Relaxed structures from a DFT study of Al(CH3)3 adsorbed on Ru(0001)

They can include metastable forms and reference structures, such as a clean host or a free molecule. Learned potentials proposed many of the starting structures, and made any amorphous part.

A slab (AlC3H9Ru64), relaxed in rev-vdW-DF2 with the first 32 atoms held:
77
Lattice="10.8425 0 0 -5.4212 9.3898 0 0 0 25" pbc="T T F"
Ru 0 1.565 6
Ru 2.711 1.565 6
Ru 5.421 1.565 6
Ru 8.132 1.565 6
Ru -1.355 3.912 6
Ru 1.355 3.912 6
Ru 4.066 3.912 6
Ru 6.777 3.912 6
Ru -2.711 6.26 6
Ru 0 6.26 6
Ru 2.711 6.26 6
Ru 5.421 6.26 6
Ru -4.066 8.607 6
Ru -1.355 8.607 6
Ru 1.355 8.607 6
Ru 4.066 8.607 6
Ru 1.355 0.783 8.138
Ru 4.066 0.783 8.138
Ru 6.777 0.783 8.138
Ru 9.487 0.783 8.138
Ru 0 3.13 8.138
Ru 2.711 3.13 8.138
Ru 5.421 3.13 8.138
Ru 8.132 3.13 8.138
Ru -1.355 5.477 8.138
Ru 1.355 5.477 8.138
Ru 4.066 5.477 8.138
Ru 6.777 5.477 8.138
Ru -2.711 7.825 8.138
Ru 0 7.825 8.138
Ru 2.711 7.825 8.138
Ru 5.421 7.825 8.138
Ru 0.011 1.559 10.271
Ru 2.715 1.556 10.266
Ru 5.431 1.556 10.267
Ru 8.136 1.56 10.27
Ru -1.349 3.912 10.27
Ru 1.365 3.911 10.274
Ru 4.073 3.907 10.255
Ru 6.779 3.911 10.274
Ru -2.697 6.256 10.267
Ru 0 6.257 10.268
Ru 2.717 6.257 10.256
Ru 5.43 6.257 10.255
Ru -4.056 8.609 10.266
Ru -1.349 8.604 10.324
Ru 1.357 8.609 10.267
Ru 4.072 8.6 10.274
Ru 1.325 0.8 12.323
Ru 6.816 0.804 12.325
Ru 9.49 0.773 12.327
Ru 0.01 3.132 12.327
Ru 8.13 3.131 12.327
Ru 2.692 3.151 12.315
Ru 5.448 3.153 12.316
Ru -1.354 5.433 12.325
Ru 1.367 5.445 12.315
Ru 6.77 5.443 12.316
Ru 4.067 5.477 12.324
Ru 2.745 7.831 12.315
Ru 5.394 7.83 12.315
Ru 4.071 0.864 12.407
Ru -2.778 7.78 12.408
Ru 0.073 7.783 12.405
H 4.073 2.146 14.335
H -3.875 7.14 14.333
H 1.181 7.151 14.323
Al -1.352 8.608 14.328
C 4.069 1.175 14.882
C -3.043 7.631 14.888
C 0.344 7.634 14.88
H 3.159 1.228 15.503
H 4.975 1.224 15.507
H -2.634 6.822 15.516
H -0.057 6.819 15.504
H -3.552 8.389 15.506
H 0.848 8.393 15.5

A slab (AlC3H9Ru64), relaxed in rev-vdW-DF2 with the first 32 atoms held:
77
Lattice="10.8425 0 0 -5.4212 9.3898 0 0 0 25" pbc="T T F"
Ru 0 1.565 6
Ru 2.711 1.565 6
Ru 5.421 1.565 6
Ru 8.132 1.565 6
Ru -1.355 3.912 6
Ru 1.355 3.912 6
Ru 4.066 3.912 6
Ru 6.777 3.912 6
Ru -2.711 6.26 6
Ru 0 6.26 6
Ru 2.711 6.26 6
Ru 5.421 6.26 6
Ru -4.066 8.607 6
Ru -1.355 8.607 6
Ru 1.355 8.607 6
Ru 4.066 8.607 6
Ru 1.355 0.783 8.138
Ru 4.066 0.783 8.138
Ru 6.777 0.783 8.138
Ru 9.487 0.783 8.138
Ru 0 3.13 8.138
Ru 2.711 3.13 8.138
Ru 5.421 3.13 8.138
Ru 8.132 3.13 8.138
Ru -1.355 5.477 8.138
Ru 1.355 5.477 8.138
Ru 4.066 5.477 8.138
Ru 6.777 5.477 8.138
Ru -2.711 7.825 8.138
Ru 0 7.825 8.138
Ru 2.711 7.825 8.138
Ru 5.421 7.825 8.138
Ru 8.132 1.57 10.245
Ru 4.08 8.593 10.248
Ru -0.005 1.556 10.265
Ru 2.705 1.566 10.262
Ru 5.434 1.562 10.272
Ru -1.344 3.9 10.272
Ru 1.358 3.896 10.261
Ru 4.079 3.912 10.27
Ru 6.78 3.91 10.276
Ru -2.704 6.255 10.278
Ru 0.007 6.265 10.266
Ru 2.721 6.262 10.271
Ru 5.428 6.252 10.275
Ru -4.066 8.61 10.274
Ru -1.34 8.599 10.264
Ru 1.362 8.603 10.26
Ru 9.422 0.741 12.321
Ru 4.061 0.785 12.349
Ru 6.802 0.779 12.329
Ru 5.441 3.135 12.328
Ru 8.13 3.121 12.335
Ru 2.763 3.158 12.315
Ru -1.387 5.494 12.316
Ru 4.085 5.483 12.325
Ru 6.779 5.474 12.333
Ru -2.709 7.782 12.314
Ru 0.012 7.831 12.323
Ru 2.721 7.845 12.329
Ru 5.417 7.818 12.336
Ru 1.445 0.765 12.435
Ru 0.032 3.212 12.44
Ru 1.36 5.465 12.35
H 3.834 0.68 14.236
H 1.15 5.321 14.238
C 2.667 0.752 14.253
Al -0.203 1.439 14.317
C 0.625 4.277 14.258
H 2.537 1.649 14.881
H 1.333 3.716 14.891
H -0.27 4.517 14.857
H -2.997 9.25 14.856
C -0.163 1.468 16.276
H -0.223 0.441 16.668
H 0.747 1.934 16.683
H -1.031 2.024 16.663

A slab (AlC3H9Ru64), relaxed in rev-vdW-DF2 with the first 32 atoms held:
77
Lattice="10.8425 0 0 -5.4212 9.3898 0 0 0 25" pbc="T T F"
Ru 0 1.565 6
Ru 2.711 1.565 6
Ru 5.421 1.565 6
Ru 8.132 1.565 6
Ru -1.355 3.912 6
Ru 1.355 3.912 6
Ru 4.066 3.912 6
Ru 6.777 3.912 6
Ru -2.711 6.26 6
Ru 0 6.26 6
Ru 2.711 6.26 6
Ru 5.421 6.26 6
Ru -4.066 8.607 6
Ru -1.355 8.607 6
Ru 1.355 8.607 6
Ru 4.066 8.607 6
Ru 1.355 0.783 8.138
Ru 4.066 0.783 8.138
Ru 6.777 0.783 8.138
Ru 9.487 0.783 8.138
Ru 0 3.13 8.138
Ru 2.711 3.13 8.138
Ru 5.421 3.13 8.138
Ru 8.132 3.13 8.138
Ru -1.355 5.477 8.138
Ru 1.355 5.477 8.138
Ru 4.066 5.477 8.138
Ru 6.777 5.477 8.138
Ru -2.711 7.825 8.138
Ru 0 7.825 8.138
Ru 2.711 7.825 8.138
Ru 5.421 7.825 8.138
Ru 0.007 1.57 10.261
Ru 2.719 1.555 10.259
Ru 5.426 1.571 10.264
Ru 8.137 1.562 10.264
Ru -1.341 3.905 10.264
Ru 1.365 3.911 10.289
Ru 4.069 3.91 10.294
Ru 6.774 3.905 10.264
Ru -2.705 6.252 10.274
Ru 0.006 6.256 10.252
Ru 2.717 6.253 10.289
Ru 5.434 6.257 10.259
Ru -4.062 8.605 10.271
Ru -1.345 8.606 10.274
Ru 1.369 8.599 10.264
Ru 4.066 8.599 10.261
Ru 1.336 0.755 12.315
Ru 4.092 0.763 12.318
Ru 6.775 0.783 12.327
Ru 9.492 0.78 12.328
Ru -0.033 3.102 12.324
Ru 5.457 3.11 12.33
Ru 8.131 3.131 12.327
Ru -1.377 5.475 12.314
Ru 6.807 5.465 12.318
Ru -2.705 7.822 12.324
Ru -0.009 7.845 12.314
Ru 2.718 7.868 12.323
Ru 5.435 7.855 12.314
Ru 2.705 3.046 12.402
Ru 1.299 5.511 12.421
Ru 4.136 5.524 12.402
Al 2.704 4.699 14.327
H 2.598 1.867 14.366
H 5.114 6.204 14.358
C 0.903 5.745 14.718
H -0.078 5.265 14.837
H 0.806 6.835 14.813
C 2.58 2.803 14.974
C 4.292 5.754 14.963
H 1.633 2.74 15.535
H 3.873 6.606 15.523
H 3.446 2.697 15.648
H 4.813 5.054 15.638
H 1.425 5.471 15.68

A slab (AlC3H9Ru64), relaxed in rev-vdW-DF2 with the first 32 atoms held:
77
Lattice="10.8425 0 0 -5.4212 9.3898 0 0 0 25" pbc="T T F"
Ru 0 1.565 6
Ru 2.711 1.565 6
Ru 5.421 1.565 6
Ru 8.132 1.565 6
Ru -1.355 3.912 6
Ru 1.355 3.912 6
Ru 4.066 3.912 6
Ru 6.777 3.912 6
Ru -2.711 6.26 6
Ru 0 6.26 6
Ru 2.711 6.26 6
Ru 5.421 6.26 6
Ru -4.066 8.607 6
Ru -1.355 8.607 6
Ru 1.355 8.607 6
Ru 4.066 8.607 6
Ru 1.355 0.783 8.138
Ru 4.066 0.783 8.138
Ru 6.777 0.783 8.138
Ru 9.487 0.783 8.138
Ru 0 3.13 8.138
Ru 2.711 3.13 8.138
Ru 5.421 3.13 8.138
Ru 8.132 3.13 8.138
Ru -1.355 5.477 8.138
Ru 1.355 5.477 8.138
Ru 4.066 5.477 8.138
Ru 6.777 5.477 8.138
Ru -2.711 7.825 8.138
Ru 0 7.825 8.138
Ru 2.711 7.825 8.138
Ru 5.421 7.825 8.138
Ru 0.005 1.563 10.272
Ru 2.721 1.563 10.272
Ru 5.437 1.556 10.263
Ru 8.132 1.556 10.262
Ru -1.347 3.917 10.262
Ru 1.362 3.905 10.259
Ru 4.073 3.918 10.263
Ru 6.784 3.909 10.263
Ru -2.695 6.252 10.263
Ru 0.011 6.258 10.292
Ru 2.714 6.258 10.291
Ru 5.42 6.252 10.263
Ru -4.059 8.6 10.272
Ru -1.352 8.605 10.259
Ru 1.362 8.599 10.292
Ru 4.076 8.606 10.259
Ru 1.361 0.78 12.322
Ru 4.061 0.81 12.314
Ru 6.782 0.822 12.327
Ru 9.501 0.813 12.316
Ru -0.019 3.103 12.316
Ru 2.736 3.107 12.314
Ru 5.422 3.127 12.327
Ru 8.137 3.127 12.327
Ru -1.387 5.454 12.327
Ru 4.105 5.455 12.325
Ru 6.779 5.479 12.327
Ru -2.737 7.815 12.314
Ru 5.454 7.815 12.314
Ru 1.358 5.399 12.408
Ru -0.06 7.86 12.408
Ru 2.781 7.862 12.408
H 1.359 4.129 14.331
H -1.152 8.494 14.335
H 3.885 8.498 14.328
Al 1.364 7.039 14.354
C 1.37 5.088 14.899
C -0.322 8.015 14.903
C 3.058 8.012 14.895
H 0.468 5.028 15.53
H 2.285 5.022 15.511
H -0.83 7.261 15.527
H 3.571 7.254 15.51
H 0.079 8.834 15.524
H 2.658 8.825 15.523

A slab (AlC3H9Ru64), relaxed in rev-vdW-DF2 with the first 32 atoms held:
77
Lattice="10.8425 0 0 -5.4212 9.3898 0 0 0 25" pbc="T T F"
Ru 0 1.565 6
Ru 2.711 1.565 6
Ru 5.421 1.565 6
Ru 8.132 1.565 6
Ru -1.355 3.912 6
Ru 1.355 3.912 6
Ru 4.066 3.912 6
Ru 6.777 3.912 6
Ru -2.711 6.26 6
Ru 0 6.26 6
Ru 2.711 6.26 6
Ru 5.421 6.26 6
Ru -4.066 8.607 6
Ru -1.355 8.607 6
Ru 1.355 8.607 6
Ru 4.066 8.607 6
Ru 1.355 0.783 8.138
Ru 4.066 0.783 8.138
Ru 6.777 0.783 8.138
Ru 9.487 0.783 8.138
Ru 0 3.13 8.138
Ru 2.711 3.13 8.138
Ru 5.421 3.13 8.138
Ru 8.132 3.13 8.138
Ru -1.355 5.477 8.138
Ru 1.355 5.477 8.138
Ru 4.066 5.477 8.138
Ru 6.777 5.477 8.138
Ru -2.711 7.825 8.138
Ru 0 7.825 8.138
Ru 2.711 7.825 8.138
Ru 5.421 7.825 8.138
Ru -1.341 3.898 10.248
Ru -2.71 6.265 10.245
Ru 0.007 1.557 10.275
Ru 2.718 1.56 10.279
Ru 5.428 1.57 10.266
Ru 8.142 1.567 10.271
Ru 1.355 3.916 10.274
Ru 4.081 3.905 10.264
Ru 6.783 3.908 10.26
Ru -0.005 6.251 10.265
Ru 2.705 6.261 10.262
Ru 5.434 6.257 10.272
Ru -4.062 8.605 10.276
Ru -1.344 8.595 10.272
Ru 1.358 8.591 10.261
Ru 4.079 8.606 10.27
Ru 1.358 0.779 12.333
Ru 4.035 0.799 12.316
Ru 9.506 0.788 12.325
Ru -0.005 3.122 12.336
Ru 2.712 3.086 12.314
Ru 5.434 3.135 12.323
Ru 8.142 3.15 12.329
Ru -1.42 5.436 12.321
Ru 4.061 5.48 12.349
Ru 6.802 5.474 12.329
Ru -2.711 7.816 12.336
Ru 5.441 7.83 12.328
Ru 2.763 7.853 12.315
Ru 6.78 0.771 12.35
Ru 1.445 5.458 12.434
Ru 0.034 7.906 12.441
H 6.574 0.626 14.238
H 3.832 5.373 14.237
C 2.664 5.414 14.254
Al -0.201 6.131 14.316
C 0.65 8.961 14.257
H 2.438 4.505 14.837
H 2.515 6.293 14.903
H 1.378 8.405 14.872
H -0.238 9.181 14.872
C -0.162 6.162 16.276
H -0.093 5.136 16.669
H -1.094 6.605 16.662
H 0.682 6.74 16.682
